Relaxed structures: Pmc21 ScAlN2(100) [wurtzite (11-20)] on R-3m LaCuO2(01-12)

3 cells of ScAlN2(100) on 4 of LaCuO2(01-12), with [010] along [01-1-1]; the film is strained by +3.5% and +2.3% in the plane and −2.2% along its normal. The learned potential PET-MAD placed the film on the substrate, for up to three pairs of terminations. DFT then relaxed up to 6 Å on each side of the interface, with the rest of the substrate held and the rest of the film rigid, and the same atoms of each slab alone.

The interface (36 Al, 24 Cu, 24 La, 72 N, 48 O and 36 Sc atoms), relaxed in r2SCAN+rVV10:
240
Lattice="0 6.0539 0 -15.3276 0 0 0 0 50.4" pbc="T T F"
O -15.324 4.649 7.304
O -11.492 4.649 7.304
O -7.66 4.649 7.304
O -3.828 4.649 7.304
La -13.408 5.849 7.788
La -9.576 5.849 7.788
La -5.744 5.849 7.788
La -1.912 5.849 7.788
Cu -15.321 2.964 7.879
Cu -11.489 2.964 7.879
Cu -7.657 2.964 7.879
Cu -3.825 2.964 7.879
O -15.322 1.242 8.383
O -11.49 1.242 8.383
O -7.659 1.242 8.383
O -3.827 1.242 8.383
O -13.407 5.856 10.137
O -9.575 5.856 10.137
O -5.743 5.856 10.137
O -1.911 5.856 10.137
La -11.495 1.182 10.781
La -7.663 1.182 10.781
La -3.831 1.182 10.781
La 0 1.182 10.781
Cu -13.408 4.185 10.807
Cu -9.576 4.185 10.807
Cu -5.744 4.185 10.807
Cu -1.912 4.185 10.807
O -13.411 2.508 11.452
O -9.579 2.508 11.452
O -5.747 2.508 11.452
O -1.915 2.508 11.452
O -11.496 1.064 13.215
O -7.664 1.064 13.215
O -3.832 1.064 13.215
O 0 1.064 13.215
La -13.412 2.416 13.873
La -9.58 2.416 13.873
La -5.748 2.416 13.873
La -1.916 2.416 13.873
Cu -11.496 5.443 13.873
Cu -7.664 5.443 13.873
Cu -3.832 5.443 13.873
Cu 0 5.443 13.873
O -11.496 3.768 14.53
O -7.664 3.768 14.53
O -3.832 3.768 14.53
O 0 3.768 14.53
O -13.412 2.276 16.304
O -9.58 2.276 16.304
O -5.748 2.276 16.304
O -1.916 2.276 16.304
Cu -13.412 0.602 16.962
Cu -9.58 0.602 16.962
Cu -5.748 0.602 16.962
Cu -1.916 0.602 16.962
La -11.496 3.629 16.962
La -7.664 3.629 16.962
La -3.832 3.629 16.962
La 0 3.629 16.962
O -13.412 4.981 17.619
O -9.58 4.981 17.619
O -5.748 4.981 17.619
O -1.916 4.981 17.619
O -15.283 3.402 19.405
O -3.881 3.442 19.402
O -11.449 3.595 19.401
O -7.69 3.614 19.407
La -5.738 4.899 20.049
La -1.907 4.857 20.001
Cu -3.876 1.787 20.145
Cu -11.512 1.941 20.064
Cu -7.633 1.973 20.106
La -13.418 4.83 20.071
La -9.574 4.96 20.092
Cu -15.277 1.752 20.172
O -11.569 0.286 20.729
O -3.808 0.096 20.818
O -7.6 0.314 20.764
O -15.317 0.07 20.877
O -1.929 4.153 22.168
O -13.102 4.592 22.487
O -6.024 4.639 22.484
O -9.589 5.099 22.463
Cu -5.563 2.918 22.841
La -11.558 0.34 23.041
Cu -13.58 2.898 23.037
La -7.597 0.353 23.092
Cu -9.515 3.384 23.131
La -0.021 5.404 23.247
La -3.791 5.456 23.193
Cu -1.782 2.799 23.397
O -4.935 1.355 23.625
O -9.562 1.553 23.731
O -14.241 1.323 23.818
O -1.916 5.522 24.676
N -1.553 2.31 25.18
N -6.869 2.041 25.302
Al -15.023 2.12 25.287
N -11.825 2.073 25.302
Al -4.98 2.093 25.309
N -4.204 3.818 25.268
N -14.361 3.892 25.251
N -9.3 3.88 25.287
Al -9.974 2.12 25.415
Al -2.341 3.981 25.58
Al -7.554 3.64 25.691
Al -12.612 3.66 25.663
Sc -2.208 0.895 26.623
N -4.41 0.996 26.803
Sc -12.486 0.907 26.856
Sc -7.325 0.893 26.898
N -14.638 1.018 26.853
N -9.484 1.018 26.909
Sc -15.08 4.926 26.906
Sc -4.776 4.901 26.891
Sc -9.892 4.956 26.896
N -12.031 4.843 26.96
N -6.944 4.818 26.968
N -1.858 4.852 27.164
Al -15.142 1.938 28.505
Al -9.988 1.948 28.536
Al -4.849 1.922 28.502
N -11.9 2.046 28.506
N -6.775 2.042 28.521
N -1.715 2.001 28.455
N -14.442 3.728 28.502
N -9.33 3.735 28.514
N -4.257 3.712 28.535
Al -12.551 3.831 28.579
Al -7.424 3.824 28.588
Al -2.348 3.796 28.609
Sc -12.464 0.909 30.148
Sc -7.355 0.909 30.148
Sc -2.245 0.909 30.148
N -14.639 0.952 30.148
N -9.53 0.952 30.148
N -4.421 0.952 30.148
N -12.085 4.809 30.148
N -6.976 4.809 30.148
N -1.867 4.809 30.148
Sc -15.019 4.852 30.148
Sc -9.91 4.852 30.148
Sc -4.801 4.852 30.148
Al -15.092 1.924 31.773
Al -9.983 1.924 31.773
Al -4.874 1.924 31.773
N -11.883 2.055 31.773
N -6.773 2.055 31.773
N -1.664 2.055 31.773
N -14.438 3.707 31.773
N -9.329 3.707 31.773
N -4.22 3.707 31.773
Al -12.538 3.838 31.773
Al -7.429 3.838 31.773
Al -2.32 3.838 31.773
Sc -12.464 0.909 33.398
Sc -7.355 0.909 33.398
Sc -2.245 0.909 33.398
N -14.639 0.952 33.398
N -9.53 0.952 33.398
N -4.421 0.952 33.398
N -12.085 4.809 33.398
N -6.976 4.809 33.398
N -1.867 4.809 33.398
Sc -15.019 4.852 33.398
Sc -9.91 4.852 33.398
Sc -4.801 4.852 33.398
Al -15.092 1.924 35.023
Al -9.983 1.924 35.023
Al -4.874 1.924 35.023
N -11.883 2.055 35.023
N -6.773 2.055 35.023
N -1.664 2.055 35.023
N -14.438 3.707 35.023
N -9.329 3.707 35.023
N -4.22 3.707 35.023
Al -12.538 3.838 35.023
Al -7.429 3.838 35.023
Al -2.32 3.838 35.023
Sc -12.464 0.909 36.648
Sc -7.355 0.909 36.648
Sc -2.245 0.909 36.648
N -14.639 0.952 36.648
N -9.53 0.952 36.648
N -4.421 0.952 36.648
N -12.085 4.809 36.648
N -6.976 4.809 36.648
N -1.867 4.809 36.648
Sc -15.019 4.852 36.648
Sc -9.91 4.852 36.648
Sc -4.801 4.852 36.648
Al -15.092 1.924 38.273
Al -9.983 1.924 38.273
Al -4.874 1.924 38.273
N -11.883 2.055 38.272
N -6.773 2.055 38.272
N -1.664 2.055 38.272
N -14.438 3.707 38.273
N -9.329 3.707 38.273
N -4.22 3.707 38.273
Al -12.538 3.838 38.273
Al -7.429 3.838 38.273
Al -2.32 3.838 38.273
N -14.619 0.949 39.863
Sc -12.451 0.909 39.901
N -9.509 0.949 39.863
Sc -7.342 0.909 39.901
N -4.4 0.949 39.863
Sc -2.232 0.909 39.901
N -12.064 4.811 39.864
N -6.955 4.811 39.864
N -1.846 4.811 39.864
Sc -15.005 4.851 39.902
Sc -9.896 4.851 39.902
Sc -4.787 4.851 39.902
Al -15.046 1.891 41.52
Al -9.937 1.891 41.52
Al -4.827 1.891 41.52
Al -12.491 3.866 41.521
Al -7.382 3.866 41.521
Al -2.273 3.866 41.521
N -11.852 2.05 41.576
N -6.742 2.05 41.576
N -1.633 2.05 41.576
N -14.408 3.707 41.577
N -9.299 3.707 41.577
N -4.189 3.707 41.577
N -14.515 0.805 42.986
N -9.405 0.805 42.986
N -4.296 0.805 42.986
N -11.96 4.949 42.988
N -6.85 4.949 42.988
N -1.741 4.949 42.988
Sc -12.451 0.856 43.152
Sc -7.342 0.856 43.152
Sc -2.232 0.856 43.152
Sc -15.005 4.898 43.156
Sc -9.896 4.898 43.156
Sc -4.787 4.898 43.156

The strained slab of Pmc21 ScAlN2(100) [wurtzite (11-20)] alone (36 Al, 72 N and 36 Sc atoms), relaxed in r2SCAN+rVV10:
144
Lattice="0 6.0539 0 -15.3276 0 0 0 0 32" pbc="T T F"
N -11.825 2.036 7.079
N -6.716 2.036 7.079
N -1.607 2.036 7.079
N -14.38 3.733 7.079
N -9.271 3.733 7.079
N -4.161 3.733 7.079
Al -15.172 2.152 7.358
Al -10.063 2.152 7.358
Al -4.954 2.152 7.358
Al -12.618 3.617 7.358
Al -7.509 3.617 7.358
Al -2.399 3.617 7.358
Sc -12.442 0.871 8.604
Sc -7.332 0.871 8.604
Sc -2.223 0.871 8.604
Sc -14.996 4.899 8.604
Sc -9.887 4.898 8.604
Sc -4.778 4.899 8.604
N -14.601 0.972 8.697
N -9.491 0.972 8.697
N -4.382 0.972 8.697
N -12.046 4.797 8.697
N -6.937 4.797 8.697
N -1.828 4.797 8.697
Al -15.091 1.942 10.323
Al -9.981 1.942 10.323
Al -4.872 1.942 10.323
N -11.891 2.036 10.28
N -6.782 2.036 10.28
N -1.672 2.036 10.28
N -14.446 3.733 10.28
N -9.336 3.733 10.28
N -4.227 3.733 10.28
Al -12.536 3.828 10.323
Al -7.427 3.828 10.323
Al -2.318 3.828 10.323
Sc -12.454 0.913 11.912
Sc -7.345 0.913 11.912
Sc -2.236 0.913 11.912
N -14.63 0.956 11.912
N -9.521 0.956 11.912
N -4.411 0.956 11.912
N -12.075 4.814 11.912
N -6.966 4.814 11.912
N -1.857 4.814 11.912
Sc -15.01 4.856 11.912
Sc -9.901 4.856 11.912
Sc -4.792 4.856 11.912
Al -15.083 1.929 13.538
Al -9.973 1.929 13.538
Al -4.864 1.929 13.538
N -11.873 2.059 13.537
N -6.764 2.059 13.537
N -1.655 2.059 13.537
N -14.429 3.711 13.538
N -9.319 3.711 13.538
N -4.21 3.711 13.538
Al -12.528 3.842 13.537
Al -7.419 3.842 13.537
Al -2.31 3.842 13.537
Sc -12.454 0.913 15.162
Sc -7.345 0.913 15.162
Sc -2.236 0.913 15.162
N -14.63 0.956 15.162
N -9.521 0.956 15.162
N -4.411 0.956 15.162
N -12.075 4.814 15.162
N -6.966 4.814 15.162
N -1.857 4.814 15.162
Sc -15.01 4.856 15.162
Sc -9.901 4.856 15.162
Sc -4.792 4.856 15.162
Al -15.083 1.929 16.788
Al -9.973 1.929 16.788
Al -4.864 1.929 16.788
N -11.873 2.059 16.787
N -6.764 2.059 16.787
N -1.655 2.059 16.787
N -14.429 3.711 16.788
N -9.319 3.711 16.788
N -4.21 3.711 16.788
Al -12.528 3.842 16.787
Al -7.419 3.842 16.787
Al -2.31 3.842 16.787
Sc -12.454 0.913 18.412
Sc -7.345 0.913 18.412
Sc -2.236 0.913 18.412
N -14.63 0.956 18.412
N -9.521 0.956 18.412
N -4.411 0.956 18.412
N -12.075 4.814 18.412
N -6.966 4.814 18.412
N -1.857 4.814 18.412
Sc -15.01 4.856 18.412
Sc -9.901 4.856 18.412
Sc -4.792 4.856 18.412
Al -15.083 1.929 20.038
Al -9.973 1.929 20.038
Al -4.864 1.929 20.038
N -11.873 2.059 20.037
N -6.764 2.059 20.037
N -1.655 2.059 20.037
N -14.429 3.711 20.038
N -9.319 3.711 20.038
N -4.21 3.711 20.038
Al -12.528 3.842 20.037
Al -7.419 3.842 20.037
Al -2.31 3.842 20.037
N -14.609 0.953 21.628
N -9.5 0.953 21.628
N -4.391 0.953 21.628
N -12.055 4.815 21.629
N -6.946 4.815 21.629
N -1.836 4.815 21.629
Sc -12.441 0.913 21.665
Sc -7.332 0.913 21.665
Sc -2.223 0.913 21.665
Sc -14.995 4.855 21.667
Sc -9.886 4.855 21.667
Sc -4.777 4.855 21.667
Al -15.036 1.896 23.285
Al -9.927 1.896 23.285
Al -4.818 1.896 23.285
N -11.842 2.054 23.34
N -6.733 2.054 23.34
N -1.624 2.054 23.34
N -14.398 3.711 23.341
N -9.289 3.711 23.341
N -4.18 3.711 23.341
Al -12.482 3.87 23.286
Al -7.373 3.87 23.286
Al -2.263 3.87 23.286
N -14.505 0.809 24.75
N -9.396 0.809 24.75
N -4.287 0.809 24.75
N -11.95 4.953 24.753
N -6.841 4.953 24.753
N -1.732 4.953 24.753
Sc -12.441 0.86 24.916
Sc -7.332 0.86 24.916
Sc -2.223 0.86 24.916
Sc -14.995 4.902 24.92
Sc -9.886 4.902 24.92
Sc -4.777 4.902 24.92

The interface (36 Al, 24 Cu, 24 La, 72 N, 48 O and 36 Sc atoms), relaxed in r2SCAN+rVV10:
240
Lattice="0 6.0539 0 -15.3276 0 0 0 0 50.4" pbc="T T F"
O -15.324 4.649 7.434
O -11.492 4.649 7.434
O -7.66 4.649 7.434
O -3.828 4.649 7.434
La -13.408 5.849 7.918
La -9.576 5.849 7.918
La -5.744 5.849 7.918
La -1.912 5.849 7.918
Cu -15.321 2.964 8.01
Cu -11.489 2.964 8.01
Cu -7.657 2.964 8.01
Cu -3.825 2.964 8.01
O -15.322 1.242 8.513
O -11.49 1.242 8.513
O -7.659 1.242 8.513
O -3.827 1.242 8.513
O -13.407 5.856 10.268
O -9.575 5.856 10.268
O -5.743 5.856 10.268
O -1.911 5.856 10.268
La -11.495 1.182 10.912
La -7.663 1.182 10.912
La -3.831 1.182 10.912
La 0 1.182 10.912
Cu -13.408 4.185 10.938
Cu -9.576 4.185 10.938
Cu -5.744 4.185 10.938
Cu -1.912 4.185 10.938
O -13.411 2.508 11.583
O -9.579 2.508 11.583
O -5.747 2.508 11.583
O -1.915 2.508 11.583
O -11.496 1.064 13.346
O -7.664 1.064 13.346
O -3.832 1.064 13.346
O 0 1.064 13.346
La -13.412 2.416 14.003
La -9.58 2.416 14.003
La -5.748 2.416 14.003
La -1.916 2.416 14.003
Cu -11.496 5.443 14.003
Cu -7.664 5.443 14.003
Cu -3.832 5.443 14.003
Cu 0 5.443 14.003
O -11.496 3.768 14.661
O -7.664 3.768 14.661
O -3.832 3.768 14.661
O 0 3.768 14.661
O -13.412 2.276 16.435
O -9.58 2.276 16.435
O -5.748 2.276 16.435
O -1.916 2.276 16.435
Cu -13.412 0.602 17.092
Cu -9.58 0.602 17.092
Cu -5.748 0.602 17.092
Cu -1.916 0.602 17.092
La -11.496 3.629 17.092
La -7.664 3.629 17.092
La -3.832 3.629 17.092
La 0 3.629 17.092
O -13.412 4.981 17.75
O -9.58 4.981 17.75
O -5.748 4.981 17.75
O -1.916 4.981 17.75
O -11.459 3.403 19.544
O -3.752 3.609 19.479
O -0.085 3.569 19.481
O -7.695 3.432 19.552
Cu -15.266 1.891 20.01
Cu -3.87 1.922 19.97
La -13.435 4.773 20.124
Cu -11.526 1.725 20.229
La -5.716 4.818 20.151
La -9.569 4.909 20.209
La -1.918 5.014 20.18
Cu -7.64 1.76 20.254
O -3.954 0.281 20.605
O -15.169 0.248 20.661
O -7.524 0.011 20.803
O -11.647 6.023 20.763
O -9.621 0.633 22.427
O -1.932 5.591 22.449
Cu -9.55 2.409 22.686
Cu -5.833 3.223 22.85
Cu -13.35 3.169 22.866
O -5.162 4.894 22.891
La -15.3 0.774 22.999
La -3.869 0.844 22.961
O -14.001 4.831 23.036
O -9.517 4.175 23.141
Cu -1.881 3.931 23.21
O -12.803 1.509 23.279
O -6.285 1.558 23.32
La -11.492 5.683 23.264
La -7.677 5.791 23.3
O -1.883 2.067 23.404
Sc -14.801 4.241 25.094
Sc -4.66 4.234 25.086
Sc -12.55 2.147 25.245
Sc -6.915 2.163 25.245
Sc -9.636 3.761 25.214
N -1.523 4.392 25.248
N -8.971 1.859 25.281
N -11.766 4.048 25.297
N -6.749 4.211 25.279
N -14.633 2.234 25.429
N -4.155 2.265 25.414
Sc -1.989 2.387 25.408
N -11.641 0.872 26.635
Al -9.716 0.94 26.748
N -9.119 5.191 26.729
N -14.195 5.362 26.727
N -4.005 5.351 26.709
N -6.508 0.876 26.825
Al -12.287 5.133 26.791
Al -7.217 5.157 26.849
Al -2.106 5.256 26.816
N -1.486 0.968 26.877
Al -14.934 1.068 26.908
Al -4.618 1.086 26.862
N -9.35 1.942 28.418
Sc -12.184 1.984 28.397
Sc -7.156 2.004 28.431
Sc -14.771 4.13 28.364
Sc -9.697 4.111 28.41
Sc -4.582 4.146 28.365
N -11.869 4.16 28.426
N -6.75 4.152 28.442
N -1.636 4.191 28.401
N -14.357 1.984 28.494
N -4.199 2.006 28.505
Sc -2.063 2.056 28.507
N -11.682 0.844 30.046
N -6.573 0.844 30.046
N -1.464 0.844 30.046
Al -14.891 0.975 30.046
Al -9.782 0.975 30.046
Al -4.673 0.975 30.046
Al -12.336 5.116 30.047
Al -7.227 5.116 30.047
Al -2.118 5.116 30.047
N -14.236 5.247 30.046
N -9.127 5.247 30.046
N -4.017 5.247 30.046
N -14.438 1.947 31.671
N -9.329 1.947 31.671
N -4.22 1.947 31.671
Sc -12.263 1.99 31.671
Sc -7.154 1.99 31.671
Sc -2.045 1.99 31.671
Sc -14.817 4.101 31.671
N -11.883 4.143 31.671
Sc -9.707 4.101 31.671
N -6.774 4.143 31.671
Sc -4.598 4.101 31.671
N -1.665 4.143 31.671
N -11.682 0.844 33.296
N -6.573 0.844 33.296
N -1.464 0.844 33.296
Al -14.891 0.975 33.296
Al -9.782 0.975 33.296
Al -4.673 0.975 33.296
Al -12.336 5.116 33.296
Al -7.227 5.116 33.296
Al -2.118 5.116 33.296
N -14.236 5.247 33.296
N -9.127 5.247 33.296
N -4.017 5.247 33.296
N -14.438 1.947 34.921
N -9.329 1.947 34.921
N -4.22 1.947 34.921
Sc -12.263 1.99 34.921
Sc -7.154 1.99 34.921
Sc -2.045 1.99 34.921
Sc -14.817 4.101 34.921
N -11.883 4.143 34.921
Sc -9.707 4.101 34.921
N -6.774 4.143 34.921
Sc -4.598 4.101 34.921
N -1.665 4.143 34.921
N -11.682 0.844 36.546
N -6.573 0.844 36.546
N -1.464 0.844 36.546
Al -14.891 0.975 36.546
Al -9.782 0.975 36.546
Al -4.673 0.975 36.546
Al -12.336 5.116 36.546
Al -7.227 5.116 36.546
Al -2.118 5.116 36.546
N -14.236 5.247 36.545
N -9.127 5.247 36.545
N -4.017 5.247 36.545
N -14.438 1.947 38.171
N -9.329 1.947 38.171
N -4.22 1.947 38.171
Sc -12.263 1.99 38.171
Sc -7.154 1.99 38.171
Sc -2.045 1.99 38.171
Sc -14.817 4.101 38.171
N -11.883 4.143 38.171
Sc -9.707 4.101 38.171
N -6.774 4.143 38.171
Sc -4.598 4.101 38.171
N -1.665 4.143 38.171
N -11.687 0.86 39.81
N -6.578 0.86 39.81
N -1.469 0.86 39.81
Al -14.892 0.965 39.756
Al -9.783 0.965 39.756
Al -4.674 0.965 39.756
Al -12.337 5.124 39.756
Al -7.228 5.124 39.756
Al -2.119 5.124 39.756
N -14.241 5.229 39.81
N -9.132 5.229 39.81
N -4.022 5.229 39.81
N -14.41 1.932 41.386
N -9.301 1.932 41.386
N -4.192 1.932 41.386
N -11.855 4.156 41.385
N -6.746 4.156 41.385
N -1.637 4.156 41.385
Sc -12.255 2.025 41.476
Sc -7.145 2.025 41.476
Sc -2.036 2.025 41.476
Sc -14.809 4.063 41.476
Sc -9.7 4.063 41.476
Sc -4.591 4.063 41.476
Al -14.98 0.743 42.706
Al -9.871 0.743 42.706
Al -4.761 0.743 42.706
Al -12.424 5.345 42.708
Al -7.315 5.345 42.708
Al -2.206 5.345 42.708
N -11.628 0.865 43.004
N -6.519 0.865 43.004
N -1.41 0.865 43.004
N -14.183 5.222 43.003
N -9.073 5.222 43.003
N -3.964 5.222 43.003

The strained slab of Pmc21 ScAlN2(100) [wurtzite (11-20)] alone (36 Al, 72 N and 36 Sc atoms), relaxed in r2SCAN+rVV10:
144
Lattice="0 6.0539 0 -15.3276 0 0 0 0 32" pbc="T T F"
Sc -12.236 2.09 7.107
Sc -7.127 2.09 7.107
Sc -2.018 2.09 7.107
Sc -14.791 4.099 7.107
Sc -9.682 4.099 7.107
Sc -4.572 4.099 7.107
N -14.287 2.144 7.266
N -9.178 2.144 7.266
N -4.069 2.144 7.266
N -11.733 4.045 7.267
N -6.623 4.045 7.267
N -1.514 4.045 7.267
N -11.636 0.895 8.666
N -6.527 0.895 8.666
N -1.418 0.895 8.666
Al -14.836 1.048 8.726
Al -9.726 1.048 8.726
Al -4.617 1.048 8.726
Al -12.281 5.142 8.726
Al -7.171 5.142 8.726
Al -2.062 5.142 8.726
N -14.19 5.295 8.666
N -9.081 5.295 8.666
N -3.972 5.295 8.666
Sc -12.225 2.042 10.328
Sc -7.116 2.042 10.328
Sc -2.007 2.042 10.328
Sc -14.78 4.15 10.328
Sc -9.67 4.15 10.328
Sc -4.561 4.15 10.328
N -14.394 1.999 10.368
N -9.285 1.999 10.368
N -4.176 1.999 10.368
N -11.839 4.192 10.369
N -6.73 4.192 10.369
N -1.621 4.192 10.369
N -11.667 0.895 11.963
N -6.558 0.895 11.963
N -1.448 0.895 11.963
Al -14.876 1.026 11.962
Al -9.767 1.026 11.962
Al -4.657 1.026 11.962
Al -12.321 5.167 11.963
Al -7.212 5.167 11.963
Al -2.102 5.167 11.963
N -14.22 5.297 11.962
N -9.111 5.297 11.962
N -4.002 5.297 11.962
N -14.423 1.998 13.588
Sc -12.248 2.041 13.588
N -9.314 1.998 13.588
Sc -7.139 2.041 13.588
N -4.205 1.998 13.588
Sc -2.03 2.041 13.588
Sc -14.802 4.151 13.587
N -11.868 4.194 13.587
Sc -9.692 4.151 13.587
N -6.759 4.194 13.587
Sc -4.583 4.151 13.587
N -1.649 4.194 13.587
N -11.667 0.895 15.213
N -6.558 0.895 15.213
N -1.448 0.895 15.213
Al -14.876 1.026 15.212
Al -9.767 1.026 15.212
Al -4.657 1.026 15.212
Al -12.321 5.167 15.213
Al -7.212 5.167 15.213
Al -2.102 5.167 15.213
N -14.22 5.297 15.212
N -9.111 5.297 15.212
N -4.002 5.297 15.212
N -14.423 1.998 16.837
Sc -12.248 2.041 16.837
N -9.314 1.998 16.837
Sc -7.139 2.041 16.837
N -4.205 1.998 16.837
Sc -2.03 2.041 16.837
Sc -14.802 4.151 16.837
N -11.868 4.194 16.837
Sc -9.692 4.151 16.837
N -6.759 4.194 16.837
Sc -4.583 4.151 16.837
N -1.649 4.194 16.837
N -11.667 0.895 18.463
N -6.558 0.895 18.463
N -1.448 0.895 18.463
Al -14.876 1.026 18.462
Al -9.767 1.026 18.462
Al -4.657 1.026 18.462
Al -12.321 5.167 18.463
Al -7.212 5.167 18.463
Al -2.102 5.167 18.463
N -14.22 5.297 18.462
N -9.111 5.297 18.462
N -4.002 5.297 18.462
N -14.423 1.998 20.087
Sc -12.248 2.041 20.087
N -9.314 1.998 20.087
Sc -7.139 2.041 20.087
N -4.205 1.998 20.087
Sc -2.03 2.041 20.087
Sc -14.802 4.151 20.087
N -11.868 4.194 20.087
Sc -9.692 4.151 20.087
N -6.759 4.194 20.087
Sc -4.583 4.151 20.087
N -1.649 4.194 20.087
N -11.672 0.911 21.727
N -6.563 0.911 21.727
N -1.454 0.911 21.727
Al -14.877 1.015 21.672
Al -9.768 1.015 21.672
Al -4.659 1.015 21.672
Al -12.322 5.175 21.673
Al -7.213 5.175 21.673
Al -2.103 5.175 21.673
N -14.226 5.28 21.726
N -9.117 5.28 21.726
N -4.007 5.28 21.726
N -14.395 1.983 23.302
N -9.286 1.983 23.302
N -4.177 1.983 23.302
N -11.84 4.207 23.302
N -6.731 4.207 23.302
N -1.621 4.207 23.302
Sc -12.239 2.076 23.392
Sc -7.13 2.076 23.392
Sc -2.021 2.076 23.392
Sc -14.794 4.114 23.393
Sc -9.685 4.114 23.393
Sc -4.576 4.114 23.393
Al -14.965 0.794 24.622
Al -9.855 0.794 24.622
Al -4.746 0.794 24.622
Al -12.409 5.395 24.624
Al -7.3 5.395 24.624
Al -2.191 5.395 24.624
N -11.613 0.916 24.92
N -6.504 0.916 24.92
N -1.395 0.916 24.92
N -14.167 5.273 24.92
N -9.058 5.273 24.92
N -3.949 5.273 24.92
